Y2NiPdGe (Imm2)

This crystal was built from Y2Ni2Si (Immm; itself a constructed crystal) by replacing 50% of the Ni by Pd in an ordered pattern, then replacing Si by Ge.

How was it computed?
The geometry is from r2SCAN (VASP, 500 eV cutoff) under symmetry constraints. Values from PBEsol (VASP) and the machine-learned potential PET-OMat-S follow a separate relaxation.

Computing times, on virtual CPUs of a shared Intel Xeon server
Method | k-points | One run
r2SCAN (VASP) | 11×11×11 | not given
r2SCAN (GPAW) | 11×11×11 | 6 min on 8 CPUs
PBEsol (VASP) | 11×11×11 | not given
v2-sregTM (VASP) | 11×11×11 | not given
PET-OMat-S | n/a | under 1 s on 1 CPU
One run is the wall time to compute the 5-atom cell from scratch, at fixed geometry with those k-points, plus any analysis of its bands, orbitals and charges, which differs between methods.

The properties listed below are for a state with no moment on Ni. The density of states is a broadened average over interpolated bands, and can be 20% or more from the value at the Fermi level itself.

Where are the atoms?
The crystal is orthorhombic (Imm2). Its primitive cell in JSON:
{"lattice_angstrom": [[2.1246, 2.7218, 4.1795], [-2.1246, 2.7218, -4.1795], [-2.1246, -2.7218, 4.1795]], "species": ["Ge", "Ni", "Pd", "Y", "Y"], "fractional": [[0.0226, 0.5226, 0.5], [0.2522, 0.2522, 0.0], [0.7268, 0.7268, 0.0], [0.2989, 0.9992, 0.2997], [0.6995, 0.9992, 0.7003]]}

What does the calculation predict?
Method | Formation energy (eV/atom) | Volume per atom (Å³) | Bulk modulus (GPa) | Density of states at E_F (states/eV per atom)
r2SCAN | −0.790 | 19.34 | n/a | 0.66
PBEsol | −0.785 | 18.82 | n/a | 0.72
PET-OMat-S | −0.755 | 19.67 | 93 | n/a

It has no band gap in r2SCAN.

What is known of its stability?
At 0 K, PET-OMat-S finds a vibration that is very soft or unstable.